Relaxed structures from a DFT study of an O vacancy holding one H in amorphous In-Ga-Zn oxide (In:Ga:Zn = 4:2:3)

They can include metastable forms and reference structures, such as a clean host or a free molecule. Learned potentials proposed many of the starting structures, and made any amorphous part.

A periodic cell (Ga16HIn32O95Zn24, charge -1), relaxed in HSE06:
168
Lattice="12.9333 0 0 0 12.9333 0 0 0 12.9333" pbc="T T T"
In 5.162 7.713 0.025
Zn 3.589 1.915 0.14
Zn 2.909 4.74 0.261
Zn 9.88 1.271 0.433
O 1.983 0.756 0.483
Ga 11.329 8.22 0.471
O 0.221 8.599 0.544
Zn 8.901 10.83 0.649
O 5.123 0.823 0.758
O 1.362 5.736 0.773
O 10.036 12.35 0.781
Ga 6.857 1.395 0.922
In 11.848 11.498 0.878
O 6.952 3.158 1.243
O 8.815 5.672 1.284
Zn 1.813 7.532 1.339
Zn 5.481 4.365 1.425
In 3.465 10.226 1.395
O 0.122 2.529 1.547
O 3.709 3.441 1.543
O 6.505 8.226 1.485
O 3.647 8.133 1.592
O 9.799 2.704 1.748
O 11.72 4.918 1.906
O 10.603 7.689 2.075
Zn 1.088 0.902 2.226
Ga 11.492 3.075 2.253
Zn 7.528 6.845 2.342
Ga 10.303 5.94 2.384
O 8.123 10.582 2.377
O 5.182 10.855 2.372
O 12.726 12.526 2.421
Zn 5.162 12.787 2.398
Zn 0.561 5.362 2.527
O 11.52 10.147 2.473
O 7.108 0.563 2.623
In 8.238 3.806 2.745
Zn 0.259 9.107 2.799
Ga 6.597 9.527 2.761
O 6.588 5.254 2.864
O 2.021 10.11 2.902
O 0.939 7.222 3.145
Ga 8.238 12.205 3.293
In 3.155 3.327 3.543
In 9.88 9.071 3.49
O 9.896 12.815 3.633
Zn 4.005 8.043 3.682
O 7.968 8.226 3.724
O 1.951 1.637 3.783
O 9.553 5.317 3.948
O 11.561 2.601 4.019
O 1.375 4.371 3.983
O 3.793 6.061 3.971
In 11.854 11.718 4.102
O 5.085 3.244 4.175
O 4.803 0.221 4.284
Zn 6.271 1.671 4.409
O 5.582 9.194 4.366
O 8.146 2.624 4.505
Zn 0.411 2.703 4.636
H 10.005 10.47 4.584
In 5.51 5.165 4.664
O 12.746 9.772 4.732
In 10.018 1.513 4.832
In 1.918 6.353 4.919
O 7.494 11.683 4.92
O 10.712 7.705 4.979
In 1.833 10.221 5.028
In 5.451 11.25 5.115
O 0.907 12.26 5.2
In 2.809 0.418 5.3
O 2.876 8.332 5.302
Zn 6.927 8.054 5.442
Ga 10.194 6.015 5.58
O 3.451 11.345 5.696
O 6.664 6.203 5.884
Ga 12.127 8.492 5.871
O 11.079 12.529 5.956
O 3.253 2.283 6.104
O 0.467 7.238 6.146
O 6.313 1.831 6.414
O 11.466 4.951 6.383
In 9.171 11.337 6.368
O 0.084 2.042 6.506
Zn 7.962 2.926 6.588
O 2.006 4.971 6.667
O 9.761 2.17 6.76
In 0.012 12.858 7.009
Ga 4.761 2.595 7.118
Zn 1.661 3.036 7.114
O 9.318 6.669 7.149
O 4.775 4.452 7.293
Zn 2.748 8.359 7.267
O 7.051 8.749 7.254
O 1.562 9.995 7.288
O 5.517 11.439 7.325
In 11.457 3.142 7.547
In 9.374 8.843 7.473
O 11.562 9.13 7.468
O 2.171 0.185 7.618
Zn 6.466 0.218 7.637
In 0.157 5.855 7.606
O 8.308 12.687 7.64
Zn 6.5 5.53 7.676
In 3.187 11.289 7.866
O 7.614 4.016 8.132
Ga 3.247 5.094 8.133
Ga 5.855 9.78 8.12
O 2.323 6.851 8.373
O 4.048 9.402 8.399
Zn 9.492 0.956 8.456
O 4.907 1.329 8.544
O 0.175 4.029 8.602
Ga 9.966 5.848 8.703
O 2.668 3.17 8.795
In 0.093 9.802 8.782
O 12.586 11.843 8.777
O 11.623 6.611 8.872
O 10.156 4.042 8.975
O 11.218 1.578 9.143
O 5.93 6.489 9.217
In 2.816 1.164 9.382
O 9.003 8.965 9.516
O 8.105 1.584 9.841
Ga 7.995 3.488 9.867
O 6.222 9.609 9.926
In 7.357 7.764 9.969
O 3.091 11.664 9.984
O 3.335 5.321 10.053
O 8.88 6.294 10.11
Ga 2.377 7.122 10.249
O 1.638 8.98 10.202
In 1.414 4.183 10.306
In 11.981 0.027 10.448
O 9.943 12.21 10.408
In 5.753 1.51 10.482
O 11.933 9.272 10.532
Zn 12.031 7.302 10.56
O 6.51 12.493 10.604
O 1.023 0.982 10.656
In 10.857 3.069 10.707
O 6.245 3.534 10.662
In 3.638 9.745 10.709
In 10.002 10.147 10.821
In 5.302 5.402 10.872
O 0.845 6.271 10.862
Ga 8.316 12.897 11.039
O 3.854 1.151 11.212
O 3.811 7.736 11.287
Ga 6.381 10.791 11.345
O 9.04 3.835 11.421
O 12.538 3.91 11.554
Zn 0.631 9.668 11.84
O 8.127 10.885 11.837
In 2.095 12.412 11.78
O 6.905 6.838 11.86
O 11.4 1.462 12.019
O 2.238 3.341 12.033
O 12.892 11.624 11.989
In 8.875 5.791 12.131
O 11.092 6.715 12.289
O 5.091 9.979 12.35
In 0.512 2.171 12.493
O 8.073 0.954 12.577
Zn 12.739 5.557 12.571
O 2.454 10.507 12.552
O 10.402 9.685 12.838
O 4.707 5.542 12.916

A periodic cell (Ga16HIn32O95Zn24, charge +1), relaxed in r2SCAN:
168
Lattice="12.9333 0 0 0 12.9333 0 0 0 12.9333" pbc="T T T"
In 5.184 7.712 0.028
Zn 3.585 1.919 0.18
Zn 2.906 4.759 0.238
O 2.001 0.739 0.545
Zn 9.903 1.208 0.548
Ga 11.373 8.214 0.466
Zn 8.826 10.632 0.625
O 5.212 0.871 0.677
O 0.23 8.677 0.684
O 1.365 5.762 0.767
Ga 6.935 1.48 0.857
In 11.654 11.499 0.986
O 6.997 3.256 1.127
O 8.836 5.654 1.296
O 9.694 12.319 1.297
Zn 5.459 4.378 1.416
Zn 1.844 7.534 1.391
In 3.516 10.242 1.387
O 3.707 3.447 1.512
O 6.561 8.261 1.456
O 0.163 2.548 1.568
O 3.675 8.129 1.624
O 11.716 4.913 1.81
O 9.801 2.526 2.045
O 10.643 7.708 2.08
Zn 1.074 0.869 2.25
Ga 11.541 3.097 2.265
Zn 7.51 6.848 2.315
Zn 5.283 12.832 2.33
Ga 10.337 5.956 2.375
O 8.252 10.424 2.444
O 5.25 10.891 2.386
O 12.537 12.655 2.442
O 7.252 0.61 2.516
Zn 0.557 5.351 2.513
In 8.186 3.904 2.7
Zn 0.244 9.117 2.785
Ga 6.606 9.528 2.773
O 1.996 10.18 2.843
O 11.333 10.248 2.758
O 6.535 5.295 2.854
Ga 8.472 12.239 2.996
O 0.914 7.208 3.167
In 3.141 3.383 3.512
In 9.803 9.033 3.501
Zn 4.045 7.944 3.656
O 1.954 1.655 3.772
O 7.97 8.131 3.768
O 9.611 5.315 3.943
O 1.332 4.375 3.99
O 3.779 5.964 3.953
O 11.626 2.698 4.052
O 5.088 3.209 4.104
O 4.837 0.253 4.202
In 12.007 11.75 4.231
O 9.861 12.69 4.184
O 5.565 9.135 4.33
Zn 6.245 1.664 4.436
In 9.868 1.806 4.541
O 8.006 2.77 4.5
Zn 0.463 2.678 4.689
In 5.509 5.094 4.71
O 12.862 9.719 4.699
O 7.462 11.699 4.656
In 1.913 6.327 4.922
O 10.7 7.77 5.041
In 1.934 10.196 4.977
In 5.483 11.255 5.021
In 2.876 0.438 5.247
O 0.98 12.273 5.18
O 2.92 8.287 5.276
Zn 6.838 7.989 5.401
Ga 10.217 6.008 5.583
O 3.507 11.353 5.658
Ga 12.203 8.479 5.83
O 6.709 6.149 5.883
In 9.121 11.473 6.021
O 3.292 2.278 6.124
O 0.517 7.272 6.223
O 11.328 11.839 6.258
O 11.518 4.968 6.363
O 6.331 1.812 6.453
O 0.091 1.971 6.533
O 9.782 2.119 6.632
Zn 7.965 2.922 6.624
O 2.035 4.939 6.67
H 11.503 10.413 6.966
Zn 1.679 2.996 7.127
O 9.32 6.674 7.13
In 0.13 12.79 7.093
Ga 4.768 2.558 7.201
Zn 2.752 8.329 7.241
O 7.038 8.752 7.174
In 9.229 8.856 7.227
O 4.823 4.431 7.308
O 11.585 9.457 7.338
O 1.579 9.995 7.281
O 5.557 11.431 7.295
In 11.459 3.128 7.502
O 2.218 0.164 7.599
Zn 6.511 0.191 7.634
In 0.214 5.826 7.642
O 8.354 12.572 7.585
Zn 6.544 5.535 7.68
In 3.258 11.274 7.835
Ga 3.284 5.083 8.131
Ga 5.862 9.77 8.096
O 7.665 4.025 8.152
Zn 9.535 0.906 8.292
O 2.343 6.839 8.381
O 4.06 9.362 8.355
O 4.935 1.242 8.596
O 0.207 3.974 8.592
Ga 10.043 5.934 8.702
O 2.723 3.114 8.793
O 11.681 6.818 8.757
O 10.277 4.132 8.949
In 0.224 9.795 8.883
O 12.671 11.814 8.911
O 11.16 1.528 9.155
O 6.031 6.479 9.232
O 8.98 9.097 9.276
In 2.79 1.101 9.396
O 8.129 1.566 9.702
Ga 7.908 3.443 9.874
O 6.171 9.602 9.915
In 7.426 7.82 9.984
O 3.072 11.642 9.96
O 3.361 5.291 10.051
O 9.08 6.492 10.167
In 1.44 4.125 10.304
Ga 2.404 7.086 10.267
O 1.651 8.945 10.276
In 11.953 12.927 10.527
In 5.675 1.403 10.581
Zn 12.076 7.263 10.551
O 11.95 9.245 10.563
O 9.922 12.139 10.626
O 0.984 0.972 10.695
In 10.83 3.055 10.687
O 6.185 3.443 10.672
In 3.674 9.735 10.7
O 0.853 6.221 10.844
In 9.992 10.039 10.791
O 6.647 12.439 10.776
Ga 8.394 0.166 10.94
In 5.328 5.4 10.876
O 3.772 1.049 11.268
O 3.863 7.712 11.262
O 8.996 3.848 11.363
Ga 6.456 10.696 11.396
O 12.524 3.87 11.556
In 2.099 12.403 11.822
O 6.935 6.808 11.852
Zn 0.623 9.717 11.935
O 8.122 10.192 11.893
O 2.251 3.319 12.049
O 11.327 1.434 12.112
In 8.876 5.802 12.123
O 12.822 11.65 12.138
O 11.138 6.734 12.29
O 5.085 9.979 12.392
O 8.198 1.048 12.535
In 0.51 2.149 12.518
O 2.451 10.481 12.543
Zn 12.742 5.511 12.578
O 4.701 5.554 12.915
O 10.567 9.808 12.921

A periodic cell (Ga16HIn32O95Zn24, charge +1), relaxed in HSE06:
168
Lattice="12.9333 0 0 0 12.9333 0 0 0 12.9333" pbc="T T T"
In 5.18 7.718 0.003
Zn 3.58 1.906 0.184
Zn 2.908 4.756 0.222
O 1.991 0.745 0.536
Zn 9.904 1.207 0.537
Ga 11.37 8.217 0.473
Zn 8.84 10.659 0.63
O 5.212 0.878 0.685
O 0.222 8.691 0.701
O 1.366 5.753 0.769
Ga 6.937 1.462 0.855
In 11.655 11.478 1.008
O 7.001 3.234 1.134
O 8.841 5.647 1.279
O 9.726 12.324 1.311
Zn 5.473 4.374 1.376
Zn 1.84 7.525 1.384
In 3.493 10.233 1.392
O 3.714 3.455 1.505
O 6.533 8.248 1.453
O 0.12 2.503 1.55
O 3.669 8.136 1.594
O 11.722 4.909 1.849
O 9.797 2.546 2.021
O 10.623 7.699 2.07
Zn 1.063 0.859 2.243
Ga 11.53 3.096 2.269
Zn 7.51 6.847 2.299
O 5.242 10.884 2.307
Zn 5.302 12.814 2.331
Ga 10.331 5.949 2.37
O 8.238 10.426 2.439
O 7.257 0.584 2.501
Zn 0.562 5.364 2.523
O 12.593 12.57 2.461
In 8.192 3.89 2.691
Ga 6.586 9.543 2.739
O 6.548 5.278 2.832
Zn 0.266 9.115 2.807
O 11.314 10.232 2.791
O 2.031 10.154 2.881
Ga 8.471 12.228 3.014
O 0.938 7.206 3.174
In 3.13 3.363 3.483
In 9.795 9.011 3.499
Zn 4.022 7.986 3.653
O 1.96 1.645 3.768
O 7.966 8.128 3.754
O 9.605 5.322 3.94
O 3.779 6.012 3.946
O 11.619 2.654 4.042
O 1.355 4.369 3.987
O 5.047 3.228 4.14
O 4.844 0.239 4.207
In 12.019 11.729 4.248
O 9.854 12.694 4.194
O 5.561 9.178 4.307
Zn 6.22 1.684 4.456
O 8.011 2.757 4.484
In 9.863 1.797 4.562
Zn 0.459 2.674 4.684
In 5.499 5.123 4.654
O 12.887 9.722 4.712
O 7.467 11.686 4.668
In 1.93 6.332 4.93
O 10.722 7.765 5.021
In 1.949 10.202 5.009
In 5.498 11.264 5.06
In 2.88 0.431 5.244
O 0.997 12.273 5.201
O 2.921 8.298 5.302
Zn 6.828 8.004 5.384
Ga 10.226 6.017 5.576
O 3.518 11.364 5.681
Ga 12.211 8.478 5.827
O 6.628 6.171 5.882
In 9.134 11.469 6.026
O 3.286 2.237 6.157
O 0.511 7.252 6.205
O 11.343 11.855 6.248
O 11.512 4.963 6.357
O 6.329 1.817 6.466
O 0.092 1.979 6.538
O 9.789 2.136 6.633
Zn 7.967 2.917 6.633
O 2.037 4.945 6.674
H 11.519 10.399 6.971
Zn 1.682 2.997 7.139
O 9.335 6.69 7.122
O 7.04 8.786 7.143
In 0.135 12.799 7.095
Ga 4.762 2.547 7.215
In 9.218 8.868 7.242
Zn 2.772 8.344 7.269
O 11.615 9.457 7.336
O 1.595 10.001 7.309
O 5.562 11.435 7.306
O 4.806 4.405 7.361
In 11.465 3.135 7.505
O 2.205 0.154 7.639
Zn 6.523 0.19 7.642
In 0.203 5.824 7.624
O 8.37 12.582 7.567
Zn 6.516 5.514 7.672
In 3.259 11.286 7.858
Ga 3.27 5.08 8.142
Ga 5.873 9.774 8.101
O 7.673 4.03 8.156
Zn 9.546 0.913 8.293
O 2.353 6.841 8.384
O 4.073 9.39 8.388
O 4.927 1.24 8.607
O 0.208 3.993 8.585
Ga 10.047 5.937 8.696
O 2.693 3.109 8.821
O 11.689 6.805 8.753
O 10.293 4.139 8.943
In 0.225 9.824 8.893
O 12.66 11.832 8.909
O 11.171 1.54 9.156
O 6.056 6.463 9.244
O 9.009 9.065 9.289
In 2.773 1.108 9.411
O 8.14 1.563 9.7
Ga 7.897 3.43 9.872
O 6.251 9.59 9.889
In 7.445 7.799 9.987
O 3.055 11.637 9.981
O 3.358 5.292 10.054
O 9.095 6.482 10.174
In 1.425 4.137 10.302
Ga 2.399 7.088 10.262
O 1.631 8.952 10.284
In 11.947 0 10.529
Zn 12.07 7.281 10.54
In 5.654 1.396 10.576
O 11.94 9.264 10.554
O 9.921 12.145 10.601
O 0.976 0.961 10.71
In 10.829 3.06 10.674
O 6.18 3.426 10.674
In 3.637 9.742 10.72
O 0.854 6.223 10.839
In 9.987 10.055 10.789
O 6.636 12.45 10.761
Ga 8.387 0.161 10.933
In 5.326 5.385 10.859
O 3.764 1.051 11.263
O 8.997 3.849 11.342
O 3.842 7.724 11.261
Ga 6.463 10.695 11.362
O 12.516 3.869 11.547
O 6.945 6.805 11.848
In 2.084 12.409 11.828
Zn 0.605 9.732 11.945
O 8.135 10.261 11.89
O 2.227 3.324 12.04
O 11.32 1.445 12.09
In 8.866 5.787 12.114
O 12.806 11.656 12.153
O 11.158 6.744 12.292
O 5.089 9.966 12.332
O 8.196 1.02 12.536
In 0.5 2.154 12.507
Zn 12.754 5.518 12.559
O 2.447 10.503 12.56
O 4.708 5.555 12.885
O 10.569 9.807 12.922

A periodic cell (Ga16HIn32O95Zn24, charge +1), relaxed in r2SCAN:
168
Lattice="12.9333 0 0 0 12.9333 0 0 0 12.9333" pbc="T T T"
In 5.16 7.707 0.03
Zn 3.594 1.935 0.161
Zn 2.913 4.762 0.241
O 2.017 0.744 0.538
Zn 9.891 1.209 0.534
Ga 11.371 8.212 0.471
Zn 8.82 10.627 0.599
O 5.206 0.88 0.676
O 0.227 8.68 0.675
O 1.369 5.756 0.772
Ga 6.928 1.483 0.866
In 11.637 11.511 0.975
O 6.999 3.255 1.156
O 9.673 12.311 1.249
O 8.85 5.651 1.312
Zn 5.471 4.39 1.437
Zn 1.824 7.541 1.374
O 6.544 8.25 1.446
In 3.491 10.248 1.39
O 3.721 3.452 1.516
O 0.178 2.563 1.567
O 3.659 8.136 1.616
O 11.722 4.91 1.825
O 9.807 2.544 1.994
O 10.672 7.71 2.101
Zn 1.088 0.882 2.243
Ga 11.54 3.085 2.257
Zn 7.518 6.843 2.282
Zn 5.243 12.848 2.321
Ga 10.351 5.96 2.393
O 8.229 10.418 2.413
O 5.228 10.904 2.385
O 12.542 12.676 2.413
O 7.218 0.599 2.53
Zn 0.564 5.351 2.516
In 8.215 3.891 2.718
Ga 6.588 9.54 2.735
Zn 0.235 9.121 2.795
O 1.982 10.193 2.844
O 11.342 10.27 2.754
O 6.561 5.297 2.887
Ga 8.418 12.21 2.993
O 0.92 7.216 3.158
In 3.154 3.377 3.514
In 9.834 9.045 3.512
Zn 4.034 7.942 3.64
O 8.01 8.123 3.728
O 1.964 1.655 3.772
O 3.79 5.959 3.942
O 11.624 2.666 4.04
O 1.344 4.371 3.987
O 9.622 5.328 3.961
O 5.104 3.214 4.117
O 9.815 12.666 4.105
O 4.837 0.261 4.201
In 12.037 11.795 4.215
O 5.568 9.118 4.289
Zn 6.268 1.666 4.419
O 8.05 2.741 4.502
In 9.91 1.736 4.604
Zn 0.463 2.685 4.686
In 5.509 5.098 4.73
O 12.851 9.754 4.707
O 7.475 11.589 4.702
In 1.927 6.316 4.909
In 1.937 10.203 4.977
In 5.469 11.261 4.995
O 10.703 7.801 5.089
O 1.013 12.267 5.187
In 2.881 0.44 5.255
Zn 6.854 7.935 5.275
O 2.929 8.292 5.269
Ga 10.24 6.017 5.593
O 3.521 11.349 5.67
O 6.632 6.211 5.943
Ga 12.251 8.513 5.871
In 9.269 11.491 6.032
O 3.311 2.28 6.121
O 11.289 12.28 6.129
O 0.53 7.23 6.176
O 6.35 1.808 6.439
O 11.512 4.953 6.38
O 0.116 2.001 6.53
Zn 7.976 2.935 6.608
H 7.375 9.876 6.595
O 9.778 2.131 6.661
O 2.044 4.932 6.671
O 6.992 9.063 6.967
Zn 1.695 2.998 7.119
O 9.316 6.656 7.148
In 0.125 12.804 7.096
Ga 4.792 2.56 7.186
Zn 2.709 8.318 7.232
O 4.825 4.435 7.303
In 9.593 8.815 7.293
O 1.572 9.992 7.26
O 5.525 11.468 7.343
O 11.646 9.196 7.447
In 11.472 3.112 7.517
O 2.213 0.188 7.611
Zn 6.537 0.198 7.625
In 0.211 5.826 7.634
O 8.373 12.545 7.575
Zn 6.52 5.526 7.725
In 3.203 11.28 7.845
O 7.651 4.032 8.134
Ga 3.277 5.071 8.136
Ga 5.767 9.84 8.18
Zn 9.55 0.887 8.284
O 2.312 6.834 8.384
O 4.013 9.355 8.382
O 4.946 1.27 8.59
O 0.186 3.98 8.615
Ga 10.009 5.857 8.712
O 2.715 3.14 8.798
O 11.658 6.667 8.831
In 0.157 9.774 8.841
O 12.672 11.809 8.904
O 10.192 4.045 8.957
O 11.17 1.506 9.161
O 6.04 6.558 9.23
O 8.962 9.092 9.256
In 2.81 1.127 9.401
O 8.112 1.558 9.691
Ga 7.965 3.45 9.853
O 6.198 9.583 9.921
O 3.382 5.311 10.047
O 3.08 11.656 9.971
In 7.464 7.824 10.064
O 9.066 6.447 10.181
In 1.435 4.143 10.311
Ga 2.392 7.098 10.264
O 1.619 8.954 10.26
In 11.96 12.912 10.522
In 5.71 1.433 10.561
O 6.227 3.478 10.649
Zn 12.069 7.245 10.567
O 11.924 9.22 10.581
O 9.914 12.128 10.639
O 0.994 0.978 10.693
In 10.85 3.031 10.699
In 3.616 9.748 10.738
In 9.983 10.03 10.792
O 6.649 12.429 10.772
Ga 8.392 0.167 10.938
In 5.346 5.413 10.868
O 0.862 6.223 10.872
O 3.808 1.075 11.257
O 3.839 7.727 11.274
O 9.016 3.817 11.385
Ga 6.448 10.699 11.403
O 12.526 3.87 11.569
In 2.091 12.411 11.817
O 6.941 6.784 11.879
Zn 0.59 9.716 11.913
O 8.101 10.12 11.883
O 2.258 3.325 12.046
O 11.34 1.417 12.113
In 8.897 5.764 12.144
O 12.818 11.648 12.13
O 11.126 6.718 12.313
O 5.073 9.986 12.389
O 8.175 1.06 12.525
In 0.519 2.15 12.518
O 2.43 10.487 12.545
Zn 12.736 5.505 12.6
O 4.708 5.553 12.917
O 10.558 9.799 12.926

A periodic cell (Ga16HIn32O95Zn24, charge +1), relaxed in HSE06:
168
Lattice="12.9333 0 0 0 12.9333 0 0 0 12.9333" pbc="T T T"
O 10.557 9.801 0.003
Zn 3.588 1.922 0.164
Zn 2.917 4.762 0.219
O 2.006 0.749 0.527
Zn 9.893 1.208 0.526
Ga 11.368 8.214 0.474
Zn 8.832 10.673 0.619
O 5.203 0.886 0.693
O 0.218 8.693 0.691
O 1.37 5.748 0.768
Ga 6.928 1.462 0.873
In 11.642 11.489 1.003
O 7.002 3.232 1.162
O 8.853 5.65 1.289
O 9.717 12.323 1.275
Zn 5.485 4.386 1.389
Zn 1.823 7.531 1.365
O 6.52 8.241 1.441
In 3.457 10.239 1.393
O 0.135 2.512 1.548
O 3.727 3.462 1.503
O 3.654 8.145 1.585
O 11.73 4.905 1.855
O 9.803 2.565 1.976
O 10.661 7.697 2.091
Zn 1.077 0.868 2.235
Ga 11.531 3.086 2.26
Zn 7.519 6.847 2.269
O 5.211 10.897 2.286
Zn 5.256 12.828 2.331
Ga 10.345 5.949 2.38
O 8.204 10.43 2.421
O 12.605 12.58 2.44
O 7.219 0.578 2.531
Zn 0.571 5.364 2.523
In 8.217 3.882 2.705
Ga 6.552 9.565 2.69
Zn 0.255 9.115 2.817
O 11.317 10.252 2.795
O 6.57 5.283 2.857
O 2.013 10.166 2.883
Ga 8.405 12.202 3.044
O 0.947 7.213 3.162
In 3.145 3.353 3.479
In 9.826 9.014 3.507
Zn 4.013 7.985 3.637
O 8.014 8.108 3.722
O 1.972 1.641 3.765
O 3.794 6.009 3.932
O 11.622 2.627 4.029
O 1.37 4.362 3.978
O 9.621 5.331 3.953
O 5.065 3.229 4.148
O 9.806 12.676 4.137
O 4.845 0.237 4.215
In 12.048 11.767 4.239
O 5.567 9.168 4.264
Zn 6.245 1.682 4.439
O 8.05 2.74 4.488
In 9.9 1.741 4.611
Zn 0.461 2.679 4.678
In 5.502 5.124 4.668
O 12.88 9.752 4.72
O 7.479 11.593 4.733
In 1.95 6.315 4.913
In 1.952 10.207 5.009
O 10.729 7.796 5.065
In 5.487 11.268 5.06
O 1.026 12.266 5.214
In 2.883 0.431 5.254
Zn 6.847 7.958 5.263
O 2.932 8.303 5.295
Ga 10.251 6.026 5.582
O 3.527 11.357 5.7
O 6.561 6.23 5.925
Ga 12.266 8.5 5.861
O 0.528 7.199 6.149
In 9.276 11.492 6.059
O 11.307 12.24 6.135
O 3.304 2.237 6.153
O 11.507 4.949 6.372
O 6.35 1.816 6.453
O 0.116 2.005 6.531
Zn 7.981 2.931 6.618
H 7.416 9.845 6.628
O 9.788 2.141 6.655
O 2.052 4.934 6.672
O 6.954 9.06 6.956
Zn 1.698 2.997 7.131
O 9.341 6.675 7.138
In 0.125 12.813 7.102
Ga 4.785 2.549 7.197
O 4.812 4.409 7.35
Zn 2.729 8.333 7.259
In 9.631 8.831 7.314
O 1.582 9.996 7.288
O 11.68 9.165 7.447
O 5.531 11.479 7.351
In 11.48 3.119 7.515
Zn 6.549 0.204 7.641
In 0.206 5.824 7.617
O 8.386 12.56 7.578
O 2.194 0.183 7.655
Zn 6.497 5.509 7.699
In 3.188 11.293 7.873
O 7.668 4.045 8.138
Ga 3.266 5.065 8.145
Ga 5.771 9.852 8.182
Zn 9.558 0.905 8.293
O 2.318 6.834 8.383
O 4.02 9.39 8.421
O 4.94 1.27 8.601
O 0.196 3.992 8.598
Ga 10.02 5.854 8.699
O 2.692 3.136 8.823
O 11.67 6.654 8.825
In 0.149 9.796 8.847
O 10.219 4.05 8.946
O 12.656 11.82 8.903
O 11.185 1.518 9.16
O 6.057 6.532 9.229
O 9.01 9.06 9.277
In 2.793 1.136 9.419
O 8.122 1.563 9.697
Ga 7.947 3.446 9.854
O 6.295 9.58 9.883
O 3.377 5.313 10.048
In 7.482 7.797 10.031
O 3.056 11.655 9.995
O 9.078 6.431 10.174
In 1.419 4.154 10.306
Ga 2.384 7.099 10.257
O 1.595 8.958 10.264
In 11.951 12.919 10.525
In 5.691 1.431 10.556
Zn 12.058 7.263 10.553
O 11.909 9.24 10.578
O 9.911 12.139 10.616
O 0.984 0.97 10.707
In 10.845 3.035 10.686
O 6.217 3.466 10.651
In 5.343 5.406 10.848
In 3.574 9.754 10.754
In 9.976 10.05 10.805
O 6.636 12.445 10.752
Ga 8.382 0.163 10.935
O 0.86 6.225 10.863
O 3.802 1.082 11.253
O 3.814 7.737 11.269
O 9.016 3.827 11.363
Ga 6.454 10.699 11.363
O 12.516 3.869 11.555
In 2.068 12.414 11.823
O 6.952 6.793 11.858
Zn 0.566 9.728 11.92
O 8.115 10.216 11.893
O 2.232 3.332 12.035
O 11.33 1.431 12.091
In 8.887 5.761 12.129
O 12.799 11.656 12.145
O 11.139 6.729 12.311
O 5.076 9.968 12.316
O 8.171 1.024 12.536
In 0.508 2.157 12.505
Zn 12.747 5.512 12.577
O 2.423 10.506 12.559
O 4.717 5.559 12.884
In 5.16 7.719 12.931
